Relaxed structures: P63/mmc C(0001) on Pnna GeAsSe(001)

20 cells of C(0001) on 2 of GeAsSe(001), with [11-20] along [100]; the film is strained by +3.6% and −4.2% in the plane and −0.1% along its normal. The learned potential PET-MAD placed the film on the substrate, for up to three pairs of terminations. DFT then relaxed up to 6 Å on each side of the interface, with the rest of the substrate held and the rest of the film rigid, and the same atoms of each slab alone.

The strained slab of P63/mmc C(0001) alone (C160), relaxed in r2SCAN+rVV10:
160
Lattice="5.0911 0 0 0 20.3777 0 0 0 25.6" pbc="T T F"
C 1.52 15.405 6.948
C 4.064 15.403 6.949
C 0.247 14.716 6.995
C 2.792 14.713 6.993
C 1.519 16.81 7.004
C 4.065 16.808 7.004
C 0.246 17.494 7.101
C 2.792 17.494 7.101
C 0.246 13.328 7.222
C 2.792 13.325 7.221
C 1.519 12.656 7.39
C 4.065 12.657 7.39
C 0.247 18.865 7.416
C 2.791 18.864 7.414
C 1.519 19.526 7.617
C 4.064 19.526 7.615
C 1.52 11.314 7.809
C 4.064 11.314 7.808
C 0.246 10.665 8.036
C 2.793 10.661 8.038
C 1.519 0.479 8.07
C 4.063 0.479 8.071
C 0.246 1.13 8.3
C 2.791 1.132 8.3
C 0.248 9.335 8.493
C 2.79 9.33 8.493
C 0.244 2.471 8.724
C 2.793 2.473 8.727
C 1.518 8.67 8.697
C 4.066 8.676 8.695
C 1.518 3.136 8.896
C 4.065 3.143 8.898
C 1.52 7.301 9.018
C 4.064 7.305 9.012
C 1.518 4.525 9.123
C 4.064 4.531 9.127
C 0.246 6.622 9.113
C 2.794 6.62 9.115
C 0.247 5.216 9.169
C 2.79 5.215 9.17
C 1.522 14.714 10.423
C 4.067 14.712 10.423
C 0.248 15.399 10.361
C 2.795 15.398 10.364
C 0.25 16.801 10.434
C 2.793 16.801 10.433
C 1.522 17.48 10.56
C 4.067 17.475 10.559
C 1.523 13.341 10.713
C 4.067 13.337 10.712
C 0.25 12.684 10.918
C 2.794 12.68 10.915
C 1.522 18.83 10.946
C 4.067 18.826 10.944
C 0.248 19.476 11.173
C 2.796 19.477 11.175
C 0.248 11.358 11.381
C 2.795 11.355 11.38
C 0.247 0.422 11.638
C 2.792 0.424 11.638
C 1.52 10.708 11.608
C 4.068 10.706 11.611
C 1.519 1.082 11.846
C 4.066 1.079 11.847
C 1.52 9.36 12.004
C 4.064 9.36 12.005
C 1.52 2.445 12.178
C 4.063 2.442 12.177
C 0.247 8.689 12.157
C 2.792 8.686 12.159
C 0.245 3.122 12.291
C 2.792 3.126 12.294
C 0.248 4.519 12.422
C 2.791 4.522 12.423
C 1.519 5.211 12.448
C 4.065 5.207 12.448
C 1.519 6.613 12.417
C 4.066 6.61 12.418
C 0.246 7.301 12.361
C 2.793 7.298 12.363
C 1.533 0.815 15.528
C 4.079 0.815 15.528
C 0.26 1.478 15.527
C 2.806 1.478 15.527
C 0.26 2.853 15.528
C 2.806 2.853 15.528
C 1.533 3.516 15.527
C 4.078 3.516 15.527
C 1.533 4.89 15.528
C 4.079 4.89 15.528
C 0.26 5.553 15.527
C 2.806 5.553 15.527
C 0.26 6.928 15.528
C 2.806 6.928 15.528
C 1.533 7.591 15.527
C 4.078 7.591 15.527
C 1.533 8.966 15.528
C 4.079 8.966 15.528
C 0.26 9.629 15.527
C 2.806 9.629 15.527
C 0.26 11.004 15.528
C 2.806 11.004 15.528
C 1.533 11.667 15.527
C 4.078 11.667 15.527
C 1.533 13.041 15.528
C 4.079 13.041 15.528
C 0.26 13.704 15.527
C 2.806 13.704 15.527
C 0.26 15.079 15.528
C 2.806 15.079 15.528
C 1.533 15.742 15.527
C 4.078 15.742 15.527
C 1.533 17.117 15.528
C 4.079 17.117 15.528
C 0.26 17.78 15.527
C 2.806 17.78 15.527
C 0.26 19.155 15.528
C 2.806 19.155 15.528
C 1.533 19.818 15.527
C 4.078 19.818 15.527
C 0.245 0.352 19.092
C 2.791 0.352 19.092
C 1.518 1.014 19.091
C 4.063 1.014 19.091
C 1.518 2.39 19.092
C 4.064 2.39 19.092
C 0.245 3.052 19.091
C 2.79 3.052 19.091
C 0.245 4.427 19.092
C 2.791 4.427 19.092
C 1.518 5.09 19.091
C 4.063 5.09 19.091
C 1.518 6.465 19.092
C 4.064 6.465 19.092
C 0.245 7.128 19.091
C 2.79 7.128 19.091
C 0.245 8.503 19.092
C 2.791 8.503 19.092
C 1.518 9.166 19.091
C 4.063 9.166 19.091
C 1.518 10.541 19.092
C 4.064 10.541 19.092
C 0.245 11.203 19.091
C 2.79 11.203 19.091
C 0.245 12.579 19.092
C 2.791 12.579 19.092
C 1.518 13.241 19.091
C 4.063 13.241 19.091
C 1.518 14.616 19.092
C 4.064 14.616 19.092
C 0.245 15.279 19.091
C 2.79 15.279 19.091
C 0.245 16.654 19.092
C 2.791 16.654 19.092
C 1.518 17.317 19.091
C 4.063 17.317 19.091
C 1.518 18.692 19.092
C 4.064 18.692 19.092
C 0.245 19.354 19.091
C 2.79 19.354 19.091
